Relaxed structures: Ba2SbF

In Ba2SbF, every Ba atom was replaced by Ca, Sr or Pb. Each began in the structure of Ba2SbF, and the atoms and the lattice relaxed within its symmetry.

Pb2SbF (P4/mmm), held on the lattice of Ba2SbF, relaxed in PBEsol (Quantum ESPRESSO):
{"group": "P4/mmm", "cell": {"a": 5.438, "c": 4.551}, "sites": [["F", "1a", 0, 0, 0], ["Pb", "2f", 0, 0.5, 0], ["Sb", "1d", 0.5, 0.5, 0.5]]}
